Relaxed point defects in MgHg2CdS4 (I-42m)

Each is one defect in a periodic cell, named by the atoms that it adds and removes. Nearby atoms may have rearranged, and its site needn't be the most stable one. Unless it was free, the lattice is the bulk crystal's, which may come from another functional.

One interstitial Ga atom (Cd6GaHg12Mg6S24, charge +3), relaxed in r2SCAN+rVV10:
49
Lattice="2.9196 -8.7588 -5.7753 2.9196 8.7588 -5.7753 8.7588 -2.9196 5.7753" pbc="T T T"
Hg 5.935 -2.862 -8.731
Hg 8.662 -0.029 -8.715
Hg 5.929 2.894 -8.567
S 4.461 -4.228 -7.128
S 7.343 -1.493 -7.133
S 4.375 1.517 -7.142
Cd 5.84 -5.848 -5.757
Mg 2.915 -2.964 -5.761
Mg 8.787 -2.89 -5.808
Mg 14.569 -2.884 -5.762
Cd 5.851 -0.001 -5.794
Cd 11.695 -0.04 -5.773
Mg 3.016 2.912 -5.758
Mg 8.746 2.856 -5.819
Cd 5.818 5.805 -5.79
S 4.32 -7.311 -4.415
S 7.433 -4.372 -4.421
S 13.221 -4.294 -4.352
S 10.258 -1.592 -4.392
S 4.28 -1.442 -4.407
S 7.259 1.566 -4.411
S 4.359 4.335 -4.39
Hg 8.786 0.016 -3.306
Hg 5.66 -3.127 -3.202
Hg 5.848 2.995 -2.854
Hg 11.773 -2.903 -2.826
Hg 8.535 -5.667 -2.601
Hg 3.069 -0.251 -2.572
S 10.194 -10.335 -1.418
S 7.232 -7.359 -1.392
S 10.328 -4.454 -1.402
S 4.495 -4.365 -1.381
S 1.301 -1.485 -1.363
S 4.404 1.472 -1.421
S 7.258 4.48 -1.424
S 7.388 -1.306 -1.309
S 10.122 1.311 -1.301
Cd 8.737 -3.13 0.005
Mg 5.735 0.041 -0.003
Ga 8.754 0.002 0.006
Cd 8.773 3.149 0.002
S 4.347 -1.388 1.323
S 10.103 -1.323 1.315
S 7.407 1.326 1.308
S 10.309 -7.351 1.391
S 7.156 -4.473 1.398
Hg 8.939 -5.698 2.588
Hg 5.738 -2.852 2.785
Hg 8.792 0.039 3.338

One interstitial Ga atom (Cd6GaHg12Mg6S24, charge +1), loosely relaxed in r2SCAN+rVV10:
49
Lattice="2.9196 -8.7588 -5.7753 2.9196 8.7588 -5.7753 8.7588 -2.9196 5.7753" pbc="T T T"
Hg 5.924 -2.619 -8.747
S 7.393 -1.415 -7.155
S 4.358 1.494 -7.247
S 4.372 -4.101 -7.071
Mg 3.004 2.959 -5.908
Mg 14.496 -2.908 -5.818
Cd 5.795 0.013 -5.793
Mg 8.662 2.909 -5.816
Cd 5.775 -5.763 -5.671
Mg 8.683 -2.898 -5.74
S 4.312 -1.554 -4.471
S 4.285 -7.374 -4.441
S 13.047 -4.323 -4.439
S 10.176 -1.503 -4.446
S 7.264 1.528 -4.407
S 4.267 4.428 -4.416
S 7.342 -4.347 -4.343
Hg 5.907 -8.728 -2.987
Hg 8.764 -0.015 -3.009
Hg 5.647 2.843 -3.015
Hg 2.955 -5.828 -2.923
Hg 5.812 -2.947 -2.903
Hg 8.792 -5.838 -2.835
Hg 11.588 -2.917 -2.847
Hg 2.992 -0.24 -2.813
Hg 11.679 2.795 -2.848
Hg 8.626 5.261 -2.712
S 10.139 -10.295 -1.454
S 7.12 -1.266 -1.541
S 7.197 -7.222 -1.396
S 4.365 -4.377 -1.391
S 1.339 -1.444 -1.358
S 10.174 1.377 -1.38
S 4.23 1.481 -1.405
S 10.076 -4.258 -1.31
S 7.021 4.218 -1.237
Cd 8.706 -8.737 -0.065
Mg 5.717 0.116 -0.109
Mg 11.469 -5.745 -0.007
Cd 2.947 -2.846 0.043
Cd 8.465 -2.756 0.015
Cd 8.669 2.774 0.088
S 10.499 -1.541 1.238
S 10.219 -7.29 1.355
S 7.209 -4.559 1.405
S 4.536 -1.432 1.441
S 7.191 1.286 1.526
Ga 7.273 -1.21 1.945
Hg 9.86 0.092 2.83

One interstitial Ga atom (Cd6GaHg12Mg6S24, charge +2, atomic moments summing to 0.6 μB), loosely relaxed in r2SCAN+rVV10:
49
Lattice="2.9196 -8.7588 -5.7753 2.9196 8.7588 -5.7753 8.7588 -2.9196 5.7753" pbc="T T T"
Hg 5.932 -2.618 -8.772
S 7.415 -1.43 -7.179
S 4.368 1.481 -7.21
S 4.372 -4.053 -7.089
Mg 2.994 2.944 -5.886
Cd 5.847 0.007 -5.801
Cd 11.634 -0.015 -5.802
Mg 8.722 2.909 -5.783
Cd 5.731 -5.719 -5.662
Mg 8.711 -2.888 -5.747
S 4.275 -7.377 -4.46
S 13.053 -4.312 -4.462
S 4.33 -1.548 -4.498
S 7.346 -4.336 -4.364
S 10.176 -1.513 -4.41
S 7.305 1.52 -4.399
S 4.285 4.438 -4.439
Hg 5.677 2.853 -3.054
Hg 5.868 -8.687 -2.976
Hg 8.762 -0.022 -2.962
Hg 2.97 -5.86 -2.878
Hg 5.817 -2.926 -2.931
Hg 2.956 -0.235 -2.91
Hg 8.697 -5.772 -2.76
Hg 11.627 -2.914 -2.842
Hg 11.784 2.758 -2.82
Hg 8.737 4.987 -2.608
S 10.125 -10.318 -1.536
S 7.079 -1.245 -1.49
S 4.114 1.567 -1.51
S 7.215 -7.265 -1.373
S 4.433 -4.407 -1.398
S 1.413 -1.458 -1.35
S 10.203 1.384 -1.385
S 10.088 -4.25 -1.315
S 7.021 4.145 -1.178
Mg 5.588 0.221 -0.225
Mg 11.461 -5.745 0
Cd 3.011 -2.9 0.023
Cd 8.462 -2.738 -0.016
Cd 8.714 2.716 0.135
S 10.362 -1.513 1.231
S 10.259 -7.333 1.354
S 7.31 -4.523 1.404
S 4.61 -1.381 1.438
S 7.088 1.252 1.508
Ga 6.937 -1.034 2.037
Hg 9.844 0.126 2.844
Mg 8.69 -2.933 5.693
